Relaxed surfaces of HfCo2 (P63/mmc)

Miller indices refer to the conventional cell with roughly a = 4.9 Å, c = 7.9 Å. A slab's termination, or an adsorbate's site, needn't be the most stable one. Unless it was free, the lattice is the bulk crystal's, which may come from another functional.

A (10-10) slab (24 Co and 12 Hf atoms, net moment 27.6 μB), relaxed in r2SCAN:
36
Lattice="4.8515 0 0 0 8.0252 0 0 0 26.2369" pbc="T T F"
Hf 0 4.463 7.519
Co 2.426 6.019 7.504
Hf 0 7.575 7.519
Co 1.131 2.006 8.394
Co 3.721 2.006 8.394
Co 2.426 0.046 8.845
Co 2.426 3.967 8.845
Co 1.174 6.019 9.514
Co 3.677 6.019 9.514
Hf 0 0.501 10.338
Hf 0 3.511 10.338
Co 2.426 2.006 10.463
Co 0 6.019 11.644
Hf 2.426 4.542 11.708
Hf 2.426 7.496 11.708
Co 1.215 2.006 12.468
Co 3.637 2.006 12.468
Co 0 0 13.118
Co 0 4.013 13.118
Co 1.215 6.019 13.769
Co 3.637 6.019 13.769
Hf 2.426 0.53 14.529
Hf 2.426 3.483 14.529
Co 0 2.006 14.593
Co 2.426 6.019 15.774
Hf 0 4.514 15.899
Hf 0 7.524 15.899
Co 1.174 2.006 16.723
Co 3.677 2.006 16.723
Co 2.426 4.058 17.392
Co 2.426 7.979 17.392
Co 1.131 6.019 17.843
Co 3.721 6.019 17.843
Hf 0 0.45 18.718
Co 2.426 2.006 18.733
Hf 0 3.563 18.718

A (10-12) slab (32 Co and 16 Hf atoms, net moment 35 μB), relaxed in r2SCAN:
48
Lattice="4.8515 0 0 0 11.6196 0 0 0 26.3772" pbc="T T F"
Hf 0 3.497 7.738
Co 1.212 0.755 8.172
Co 3.64 0.755 8.172
Hf 2.426 9.702 8.293
Co 0 6.028 8.61
Co 2.426 2.666 8.769
Co 0 8.3 8.759
Hf 2.426 6.743 9.251
Co 0 10.67 9.257
Co 1.211 4.372 9.871
Co 3.64 4.372 9.871
Hf 0 1.893 10.21
Hf 2.426 0.131 10.44
Co 1.237 9.177 10.703
Co 3.615 9.177 10.703
Hf 0 6.673 11.108
Co 2.426 2.833 11.335
Co 2.426 5.281 11.741
Co 0 11.062 11.75
Co 2.426 7.71 12.143
Hf 0 3.944 12.378
Co 1.215 1.323 12.728
Co 3.637 1.323 12.728
Hf 2.426 10.414 13.115
Hf 0 8.718 13.263
Co 1.211 6.189 13.649
Co 3.64 6.189 13.649
Hf 2.426 3.569 14
Co 0 11.422 14.235
Co 0 2.231 14.636
Co 2.426 8.07 14.628
Co 0 4.679 15.042
Hf 2.426 0.84 15.27
Co 1.189 9.955 15.674
Co 3.662 9.955 15.674
Hf 0 7.382 15.937
Hf 2.426 5.62 16.167
Co 1.214 3.14 16.506
Co 3.637 3.14 16.506
Hf 0 0.77 17.126
Co 2.426 8.462 17.12
Co 0 4.846 17.608
Co 2.426 10.832 17.618
Co 2.426 1.485 17.767
Hf 0 9.43 18.084
Co 1.214 6.757 18.205
Co 3.637 6.757 18.205
Hf 2.426 4.016 18.639

A (0001) slab (16 Co and 8 Hf atoms, net moment 17.7 μB), relaxed in r2SCAN with the first 8 atoms held:
24
Lattice="4.8515 0 0 -2.4258 4.2015 0 0 0 29.5537" pbc="T T F"
Hf 0 2.801 13.009
Co 0 0 13.519
Hf 2.426 1.401 14.029
Co 0 1.417 15.525
Co -1.199 3.493 15.525
Co 1.199 3.493 15.525
Hf 2.426 1.401 17.022
Co 0 0 17.531
Co 0 1.403 7.622
Co -1.21 3.5 7.622
Co 1.21 3.5 7.622
Hf 2.426 1.401 8.816
Co 0 0 9.601
Hf 0 2.801 10.017
Co 1.235 0.713 11.509
Co 3.616 0.713 11.509
Co 2.426 2.775 11.509
Hf 0 2.801 17.967
Co 1.226 0.708 19.527
Co 3.625 0.708 19.527
Co 2.426 2.785 19.527
Hf 0 2.801 20.889
Co 0 0 21.562
Hf 2.426 1.401 21.926

A (10-13) slab (40 Co and 20 Hf atoms, net moment 45.2 μB), relaxed in r2SCAN with the first 19 atoms held:
60
Lattice="4.8515 0 0 2.4258 14.9425 0 0 0 26.0857" pbc="T T F"
Co 3.624 13.074 11.068
Co 6.079 13.074 11.068
Hf 2.426 0.7 11.207
Co 4.852 4.428 11.816
Co 2.426 7.854 12.013
Co 4.852 11.281 12.21
Hf 4.852 0.066 12.819
Co 1.227 2.635 12.958
Co 3.624 2.635 12.958
Hf 2.426 5.218 13.087
Co 4.852 13.553 13.141
Hf 4.852 6.947 13.195
Co 3.653 9.529 13.325
Co 6.05 9.529 13.325
Hf 2.426 12.098 13.464
Co 2.426 0.884 14.073
Co 4.852 4.31 14.27
Co 2.426 7.737 14.466
Hf 4.852 11.464 15.076
Co 2.426 14.869 7.657
Co 2.426 3.522 7.962
Hf 4.852 7.189 8.339
Hf 4.852 14.29 8.542
Co 2.426 5.734 8.596
Hf 2.426 12.331 8.587
Co 3.668 9.751 8.74
Co 6.035 9.751 8.74
Co 1.205 1.711 8.843
Co 3.647 1.711 8.843
Hf 4.852 4.181 8.864
Co 2.426 7.926 9.514
Co 4.852 11.617 9.6
Co 2.426 14.821 9.966
Hf 2.426 3.616 10.549
Co 1.185 6.178 10.676
Co 3.666 6.178 10.676
Co 4.852 2.157 10.942
Hf 4.852 8.774 10.864
Hf 2.426 10.53 10.949
Co 3.644 14.006 15.239
Co 6.059 14.006 15.239
Hf 4.852 1.635 15.322
Co 2.426 10.011 15.329
Hf 2.426 3.394 15.423
Co 1.245 5.975 15.611
Co 3.607 5.975 15.611
Hf 4.852 8.52 15.702
Co 2.426 12.338 16.471
Co 2.426 0.547 16.707
Co 4.852 4.23 16.767
Hf 2.426 7.953 17.403
Co 3.614 10.492 17.39
Co 6.089 10.492 17.39
Co 1.246 2.418 17.548
Co 3.605 2.418 17.548
Co 4.852 6.406 17.7
Hf 4.852 12.829 17.662
Hf 2.426 14.826 17.659
Hf 2.426 4.949 17.971
Co 4.852 8.642 18.219

A (10-11) slab (48 Co and 24 Hf atoms, net moment 55.3 μB), relaxed in r2SCAN with the first 26 atoms held:
72
Lattice="9.3777 0 0 -2.5099 9.3728 0 0 0 26.1668" pbc="T T F"
Hf 0.488 0.131 11.222
Hf -0.767 4.817 11.222
Co 2.641 1.948 11.776
Co 2.006 4.319 11.776
Co 1.386 6.635 11.776
Co 0.751 9.005 11.776
Co 4.358 3.678 12.079
Co 3.103 8.365 12.079
Co 7.33 0.722 12.382
Co 6.71 3.038 12.382
Co 6.075 5.408 12.382
Co 5.455 7.724 12.382
Hf 0.105 2.539 12.936
Hf -1.15 7.226 12.936
Co 2.021 0.541 13.615
Hf 4.794 1.284 13.556
Co 0.766 5.228 13.615
Hf 3.539 5.97 13.556
Co 7.792 4.598 13.94
Co 6.537 9.284 13.94
Hf 2.667 3.225 14.324
Co 5.44 3.968 14.265
Hf 1.412 7.912 14.324
Co 4.185 8.654 14.265
Hf 7.356 1.97 14.945
Hf 6.101 6.656 14.945
Hf 0.309 7.663 7.733
Co 4.893 0.15 8.176
Co 4.602 2.538 8.217
Co 3.131 7.075 8.192
Co 4.041 4.943 8.275
Co 5.798 6.553 8.416
Co 6.827 1.774 8.51
Co -0.214 1.236 8.671
Co -1.282 5.915 8.72
Co -2.003 8.393 8.705
Co -0.808 3.653 8.794
Hf 2.469 0.993 9.073
Hf 1.417 5.133 9.117
Hf 4.808 8.804 9.584
Hf 6.122 4.176 9.683
Co 3.29 3.387 9.91
Co 1.942 8.049 9.876
Co 0.859 2.732 10.241
Co -0.331 7.448 10.244
Hf 5.148 1.363 10.581
Co 7.924 2.103 10.592
Hf 3.925 6.081 10.626
Co 6.696 6.84 10.568
Co 0.773 1.511 15.468
Co 0.118 3.786 15.475
Co -0.562 6.139 15.527
Co -1.132 8.482 15.508
Co 3.115 0.876 15.755
Co 1.86 5.5 15.761
Co 5.436 0.181 16.087
Co 4.879 2.542 16.088
Co 4.252 4.961 16.074
Co 3.528 7.276 16.087
Hf 5.754 9.072 16.623
Hf 6.742 4.295 16.83
Co -0.468 2.42 17.295
Co -1.786 7.054 17.344
Hf 0.888 7.819 17.256
Hf 2.815 3.319 17.383
Co 6.74 1.596 17.525
Co 5.267 6.567 17.567
Hf 0.205 4.908 17.828
Hf 1.418 0.659 17.875
Co 4.106 0.889 17.911
Co 2.741 6.044 17.911
Hf 3.498 8.578 18.544

A (11-22) slab (40 Co and 20 Hf atoms, net moment 46.3 μB), relaxed in r2SCAN:
60
Lattice="8.4031 0 0 0 9.3777 0 0 0 25.3795" pbc="T T F"
Co 2.791 0.481 7.88
Hf 6.879 1.632 8.252
Hf 5.618 6.429 8.299
Co 0.651 9.248 8.51
Co 4.195 2.209 8.604
Co 3.392 4.613 8.621
Co 4.883 9.133 8.569
Co 7.706 4.483 8.653
Co 0.005 6.702 8.739
Hf 2.7 7.316 8.722
Hf 1.398 2.644 8.754
Co 5.613 3.849 9.503
Co 6.979 8.54 9.503
Hf 2.758 0.469 10.388
Hf 1.429 5.175 10.38
Co 8.352 0.918 10.551
Co 7.702 3.217 10.578
Co 4.26 5.606 10.551
Co 4.907 7.918 10.576
Co 3.477 3.267 10.655
Co 0.684 7.977 10.653
Hf 5.58 1.315 10.876
Hf 7.01 5.996 10.874
Co 1.413 2.634 11.648
Co 2.78 7.312 11.624
Hf 5.585 3.87 12.425
Hf 7.016 8.569 12.418
Co 3.497 2.035 12.697
Co 7.679 1.986 12.682
Co 0 4.358 12.69
Co 0.724 6.729 12.698
Co 4.906 6.681 12.683
Co 4.202 9.047 12.69
Hf 1.387 0.147 12.961
Hf 2.818 4.845 12.954
Co 6.99 6.082 13.731
Co 5.623 1.403 13.756
Hf 1.393 2.72 14.506
Hf 2.823 7.401 14.503
Co 7.719 0.738 14.727
Co 4.927 5.448 14.724
Co 3.496 0.798 14.804
Co 4.144 3.11 14.829
Co 0.701 5.498 14.802
Co 0.051 7.797 14.828
Hf 6.974 3.54 14.999
Hf 5.645 8.247 14.992
Co 1.424 0.176 15.877
Co 2.79 4.866 15.876
Co 8.398 2.014 16.641
Hf 7.005 6.071 16.626
Hf 5.703 1.4 16.657
Co 0.697 4.233 16.727
Co 5.011 4.102 16.758
Co 4.208 6.506 16.775
Co 3.52 8.96 16.81
Co 7.752 8.845 16.87
Hf 2.785 2.287 17.081
Hf 1.524 7.083 17.128
Co 5.612 8.234 17.5

A (20-21) slab (48 Co and 24 Hf atoms, net moment 56 μB), relaxed in r2SCAN with the first 26 atoms held:
72
Lattice="4.8515 0 0 2.4258 16.5912 0 0 0 26.726" pbc="T T F"
Co 2.426 2.818 11.097
Hf 2.426 15.666 11.565
Co 3.653 8.82 11.936
Co 6.05 8.82 11.936
Hf 4.852 11.429 11.903
Co 2.426 0.518 11.959
Co 2.426 6.7 12.113
Hf 4.852 1.97 12.323
Co 1.199 4.579 12.29
Co 3.653 4.579 12.29
Co 2.426 12.881 12.266
Hf 4.852 14.325 12.661
Co 2.426 10.581 13.129
Hf 4.852 6.838 13.597
Hf 2.426 2.602 13.936
Co 2.426 8.282 13.992
Co 3.653 16.584 13.968
Co 6.05 16.584 13.968
Co 2.426 14.463 14.145
Co 4.852 4.054 14.299
Co 3.653 12.343 14.323
Co 6.05 12.343 14.323
Hf 4.852 9.734 14.355
Hf 2.426 5.497 14.694
Co 4.852 1.754 15.161
Hf 4.852 14.602 15.629
Hf 2.426 0.131 7.705
Hf 2.426 12.422 7.776
Co 4.852 1.621 7.918
Co 3.622 9.95 7.981
Co 6.081 9.95 7.981
Hf 2.426 3.079 8.192
Co 4.852 7.718 8.23
Co 4.852 14.006 8.185
Co 1.151 5.511 8.348
Co 3.701 5.511 8.348
Hf 2.426 15.274 8.697
Co 4.852 11.696 8.988
Hf 2.426 7.829 9.291
Co 1.205 1.067 9.884
Co 3.646 1.067 9.884
Hf 4.852 3.637 9.92
Co 4.852 9.366 9.964
Co 4.852 15.522 10.128
Co 2.426 5.093 10.244
Co 3.621 13.373 10.232
Co 6.082 13.373 10.232
Hf 2.426 10.746 10.258
Hf 4.852 6.584 10.642
Co 1.236 7.794 16.028
Co 3.616 7.794 16.028
Hf 2.426 10.435 15.99
Co 2.426 16.079 15.984
Co 4.852 5.648 16.158
Co 4.852 11.794 16.292
Hf 2.426 0.932 16.394
Co 1.214 3.509 16.361
Co 3.637 3.509 16.361
Hf 2.426 13.36 16.964
Co 4.852 9.474 17.27
Hf 2.426 5.822 17.598
Co 4.852 7.12 18.044
Co 4.852 13.471 18.041
Co 3.629 15.568 18.003
Co 6.074 15.568 18.003
Hf 4.852 1.466 18.065
Co 3.623 11.229 18.276
Co 6.08 11.229 18.276
Co 2.426 3.109 18.353
Hf 2.426 8.726 18.443
Hf 4.852 4.414 18.638
Co 2.426 0.837 18.959

A (21-30) slab (56 Co and 28 Hf atoms, net moment 65.4 μB), relaxed in r2SCAN:
84
Lattice="8.0252 0 0 0 12.8359 0 0 0 25.5869" pbc="T T F"
Co 6.019 5.139 7.645
Hf 4.409 12.306 7.658
Hf 7.629 12.306 7.658
Co 2.006 4.269 7.822
Co 2.006 10.667 8.116
Co 4.038 9.331 8.243
Co 8 9.331 8.243
Co 6.019 1.302 8.358
Hf 0.412 6.369 8.487
Hf 3.6 6.369 8.487
Co 6.019 7.875 8.496
Co 2.006 0.064 8.689
Hf 4.479 3.382 8.826
Hf 7.559 3.382 8.826
Co 6.019 10.314 8.924
Co 2.006 8.606 9.241
Co 2.006 2.289 9.405
Co 0.004 0.926 9.708
Co 4.009 0.926 9.708
Co 6.019 5.876 9.746
Co 2.006 4.59 10.038
Co 6.019 12.378 9.974
Hf 0.492 11.041 10.241
Hf 3.521 11.041 10.241
Hf 4.509 8.251 10.627
Hf 7.529 8.251 10.627
Co 6.019 1.876 10.737
Co 2.006 6.87 10.836
Co 2.006 0.487 11.114
Co 4.021 5.477 11.07
Co 8.016 5.477 11.07
Co 6.019 4.08 11.411
Co 6.019 10.563 11.483
Hf 0.482 2.812 11.688
Hf 3.531 2.812 11.688
Co 2.006 9.152 11.687
Co 6.019 6.386 12.194
Hf 4.537 0.061 12.367
Hf 7.501 0.061 12.367
Co 2.006 4.991 12.468
Co 2.006 11.49 12.599
Co 0 10.085 12.793
Co 4.013 10.085 12.793
Co 6.019 8.68 12.988
Co 6.019 2.344 13.118
Hf 0.524 7.274 13.22
Hf 3.489 7.274 13.22
Co 2.006 0.949 13.393
Hf 4.494 4.523 13.898
Hf 7.543 4.523 13.898
Co 6.019 11.018 13.9
Co 2.006 9.607 14.104
Co 2.006 3.255 14.175
Co 0.009 1.858 14.517
Co 4.004 1.858 14.517
Co 6.019 6.848 14.473
Co 6.019 0.465 14.751
Co 2.006 5.459 14.85
Hf 0.496 11.92 14.96
Hf 3.517 11.92 14.96
Hf 4.505 9.129 15.345
Hf 7.533 9.129 15.345
Co 6.019 2.745 15.549
Co 2.006 7.793 15.613
Co 2.006 1.459 15.841
Co 4.017 6.408 15.878
Co 8.021 6.408 15.878
Co 6.019 5.046 16.182
Co 6.019 11.565 16.345
Co 2.006 9.856 16.663
Hf 0.466 3.953 16.76
Hf 3.546 3.953 16.76
Co 6.019 7.27 16.898
Hf 4.425 0.966 17.1
Hf 7.613 0.966 17.1
Co 2.006 12.296 17.091
Co 2.006 6.033 17.229
Co 0.026 10.84 17.344
Co 3.987 10.84 17.344
Co 6.019 9.504 17.471
Co 6.019 3.066 17.765
Co 2.006 2.195 17.942
Hf 0.396 7.865 17.928
Hf 3.617 7.865 17.928

A (20-23) slab (56 Co and 28 Hf atoms, net moment 62.6 μB), relaxed in r2SCAN with the first 36 atoms held:
84
Lattice="4.8515 0 0 2.4258 20.4081 0 0 0 27.2079" pbc="T T F"
Co 1.199 5.732 11.447
Co 3.653 5.732 11.447
Co 2.426 15.921 11.466
Co 2.426 18.374 11.591
Co 4.852 0.419 11.716
Co 3.624 10.608 11.735
Co 6.079 10.608 11.735
Hf 4.852 3.252 12.181
Co 4.852 12.623 12.417
Hf 4.852 17.108 12.378
Hf 4.852 8.138 12.457
Hf 2.426 1.586 12.653
Co 2.426 4.419 13.118
Co 3.624 14.639 13.099
Co 6.079 14.639 13.099
Co 2.426 6.872 13.243
Co 2.426 9.325 13.368
Co 3.653 19.514 13.387
Co 6.05 19.514 13.387
Hf 2.426 12.159 13.833
Hf 4.852 5.607 14.03
Co 4.852 1.122 14.069
Hf 2.426 17.045 14.109
Hf 4.852 10.492 14.305
Co 1.227 3.137 14.751
Co 3.624 3.137 14.751
Co 4.852 13.326 14.771
Co 4.852 15.779 14.895
Co 1.199 8.013 15.04
Co 3.653 8.013 15.04
Co 4.852 18.232 15.02
Hf 2.426 0.657 15.486
Co 2.426 10.028 15.722
Hf 2.426 14.513 15.682
Hf 2.426 5.543 15.761
Hf 2.426 19.399 15.958
Hf 4.852 1.795 7.727
Hf 4.852 16.031 7.856
Co 2.426 0.586 8.288
Co 4.852 18.683 8.388
Co 2.426 3.082 8.496
Co 3.638 13.343 8.695
Co 6.065 13.343 8.695
Hf 2.426 19.44 8.923
Hf 2.426 5.853 8.952
Co 2.426 15.34 8.982
Hf 2.426 10.743 9.169
Hf 4.852 4.217 9.441
Co 4.852 6.968 9.751
Co 3.643 17.205 9.833
Co 6.06 17.205 9.833
Co 4.852 9.289 9.888
Co 4.852 11.806 10.026
Co 1.189 1.67 10.061
Co 3.662 1.67 10.061
Hf 4.852 14.784 10.517
Hf 2.426 8.208 10.74
Co 2.426 3.72 10.766
Hf 4.852 19.662 10.785
Hf 2.426 13.08 11.011
Co 4.852 1.876 16.442
Co 3.668 12.084 16.429
Co 6.035 12.084 16.429
Co 4.852 4.225 16.627
Co 4.852 6.732 16.587
Co 3.633 16.95 16.651
Co 6.07 16.95 16.651
Hf 4.852 9.548 17.101
Hf 2.426 2.958 17.464
Hf 4.852 14.688 17.518
Co 4.852 18.808 17.497
Co 1.2 0.368 17.82
Co 3.651 0.368 17.82
Hf 2.426 7.831 17.75
Co 2.426 10.822 18.075
Co 2.426 15.48 18.102
Co 1.281 5.439 18.173
Co 3.571 5.439 18.173
Co 2.426 13.208 18.225
Hf 2.426 18.137 18.629
Hf 4.852 11.941 18.898
Co 4.852 7.327 18.982
Co 1.185 9.407 19.432
Co 3.667 9.407 19.432

A (11-20) slab (40 Co and 20 Hf atoms, net moment 46.9 μB), relaxed in r2SCAN:
60
Lattice="8.0252 0 0 0 8.4031 0 0 0 27.1004" pbc="T T F"
Co 6.019 0.465 7.673
Co 2.006 7.938 7.673
Hf 0.442 1.464 8.625
Hf 3.57 1.464 8.625
Hf 4.455 6.939 8.625
Hf 7.583 6.939 8.625
Co 0 4.202 8.911
Co 4.013 4.202 8.911
Co 6.019 2.833 8.95
Co 2.006 5.571 8.95
Co 2.006 3.394 9.82
Co 6.019 5.009 9.82
Co 6.019 0.659 9.87
Co 2.006 7.744 9.87
Co 0 0 11.039
Co 4.013 0 11.039
Co 2.006 1.432 11.12
Co 6.019 6.971 11.12
Hf 4.504 2.783 11.158
Hf 7.534 2.783 11.158
Hf 0.491 5.62 11.158
Hf 3.521 5.62 11.158
Co 2.006 3.509 12.317
Co 6.019 4.894 12.317
Co 6.019 0.696 12.353
Co 2.006 7.707 12.353
Hf 0.526 1.374 13.55
Hf 3.486 1.374 13.55
Co 6.019 2.762 13.55
Co 0 4.202 13.55
Co 4.013 4.202 13.55
Co 2.006 5.641 13.55
Hf 4.539 7.029 13.55
Hf 7.499 7.029 13.55
Co 6.019 0.696 14.747
Co 2.006 7.707 14.747
Co 2.006 3.509 14.783
Co 6.019 4.894 14.783
Hf 4.504 2.783 15.942
Hf 7.534 2.783 15.942
Hf 0.491 5.62 15.942
Hf 3.521 5.62 15.942
Co 2.006 1.432 15.98
Co 6.019 6.971 15.98
Co 0 0 16.061
Co 4.013 0 16.061
Co 6.019 0.659 17.23
Co 2.006 7.744 17.23
Co 2.006 3.394 17.281
Co 6.019 5.009 17.281
Co 6.019 2.833 18.15
Co 0 4.202 18.189
Co 4.013 4.202 18.189
Co 2.006 5.571 18.15
Hf 0.442 1.464 18.476
Hf 3.57 1.464 18.476
Hf 4.455 6.939 18.476
Hf 7.583 6.939 18.476
Co 6.019 0.465 19.427
Co 2.006 7.938 19.427

A (11-23) slab (48 Co and 24 Hf atoms, net moment 55.3 μB), relaxed in r2SCAN with the first 29 atoms held:
72
Lattice="8.4031 0 0 4.2015 10.8334 0 0 0 25.7712" pbc="T T F"
Hf 2.801 6.322 10.977
Co 5.618 2.829 11.083
Co 4.91 8.236 11.094
Co 9.112 8.255 11.073
Hf 7.003 10.169 11.19
Co 4.202 10.547 11.533
Hf 5.602 0.091 11.875
Co 3.493 2.005 11.992
Co 7.695 2.024 11.971
Co 6.986 7.431 11.982
Hf 9.804 3.938 12.089
Co 4.202 4.315 12.431
Hf 7.003 4.693 12.773
Co 1.417 1.2 12.88
Co 4.91 6.626 12.87
Co 9.112 6.607 12.891
Hf 11.204 8.54 12.987
Co 8.403 8.917 13.33
Hf 5.602 9.295 13.672
Co 3.493 0.395 13.768
Co 7.695 0.375 13.789
Co 2.785 5.802 13.779
Hf 5.602 2.308 13.886
Co 8.403 2.686 14.228
Hf 2.801 3.063 14.57
Co 4.91 4.977 14.688
Co 9.112 4.996 14.667
Co 9.82 10.404 14.677
Hf 7.003 6.91 14.784
Co 0.821 0.861 7.688
Hf 2.735 2.829 7.767
Co 8.461 3.013 8.075
Hf 5.764 3.409 8.429
Co 7.63 5.406 8.49
Hf 9.804 7.21 8.53
Co 2.763 0.019 8.627
Co 3.635 5.303 8.594
Co 4.159 7.524 8.922
Hf 6.862 8.097 8.953
Hf 6.91 0.63 9.203
Co 9.835 4.542 9.293
Co 4.895 9.835 9.252
Co 8.979 9.793 9.319
Co 4.298 1.436 9.577
Hf 1.269 1.717 10.095
Co 11.165 9.028 10.142
Co 3.516 3.635 10.203
Co 7.678 3.682 10.248
Hf 5.656 5.673 10.33
Co 8.442 6.02 10.579
Co 4.226 7.207 15.164
Hf 9.854 7.593 15.441
Co 7.71 9.6 15.55
Co 11.885 9.562 15.499
Co 6.967 4.224 15.621
Hf 1.286 0.691 15.667
Co 4.29 0.954 16.19
Co 4.792 3.421 16.437
Hf 6.924 1.778 16.547
Co 9.116 3.399 16.508
Co 5.606 8.681 16.463
Hf 2.733 5.161 16.76
Co 8.386 5.621 16.911
Co 2.781 2.377 17.151
Hf 5.708 5.977 17.304
Co 7.687 7.921 17.252
Co 3.558 7.828 17.357
Hf 9.972 9.85 17.359
Co 4.254 10.242 17.663
Co 9.797 7.297 17.93
Hf 6.935 10.351 18.007
Co 0.841 1.533 18.077

A (11-21) slab (40 Co and 20 Hf atoms, net moment 48 μB), relaxed in r2SCAN with the first 21 atoms held:
60
Lattice="8.4031 0 0 4.2015 8.3838 0 0 0 26.5964" pbc="T T F"
Hf 2.801 1.949 11.416
Co 8.403 2.437 11.563
Hf 5.602 2.925 11.711
Co 4.91 0.17 12.13
Co 9.82 4.358 12.144
Co 0.708 0.162 12.158
Hf 5.602 5.79 12.577
Co 8.403 6.278 12.724
Hf 11.204 6.766 12.872
Co 3.493 4.011 13.291
Co 7.695 4.003 13.319
Co 6.986 8.199 13.305
Hf 7.003 1.248 13.738
Co 4.202 1.735 13.885
Hf 1.401 2.223 14.033
Co 5.618 3.656 14.466
Co 9.112 7.844 14.48
Co 4.91 7.852 14.452
Hf 9.804 5.088 14.899
Co 4.202 5.576 15.046
Hf 7.003 6.064 15.194
Co 9.01 1.5 7.658
Co 9.858 5.824 7.782
Hf 5.722 6.885 7.974
Co 8.386 7.6 8.337
Hf 11.28 8.161 8.363
Co 3.532 5.442 8.695
Co 7.735 5.355 8.697
Co 2.802 1.104 8.85
Hf 6.877 2.847 8.956
Hf 9.877 3.569 9.218
Co 4.155 3.117 9.318
Co 0.668 0.844 9.802
Co 4.992 0.931 9.753
Co 5.617 5.036 9.818
Hf 9.811 6.433 10.286
Co 4.239 6.97 10.412
Hf 7.027 7.455 10.597
Co 6.969 0.538 10.979
Co 3.489 4.726 11.032
Co 7.703 4.655 10.977
Co 7.7 3.293 15.596
Co 3.516 3.361 15.63
Co 11.153 7.483 15.639
Hf 2.842 0.562 16.001
Co 8.458 1.046 16.208
Hf 5.611 1.584 16.309
Co 9.837 2.985 16.803
Co 4.859 7.185 16.801
Co 9.161 7.092 16.884
Co 8.422 4.883 17.309
Hf 5.721 4.437 17.442
Hf 2.743 5.194 17.6
Co 3.638 2.619 17.834
Co 6.978 6.888 17.758
Co 7.636 2.523 17.868
Co 4.209 0.466 18.259
Hf 11.232 8.251 18.262
Hf 1.473 1.073 18.573
Co 4.794 6.576 18.963
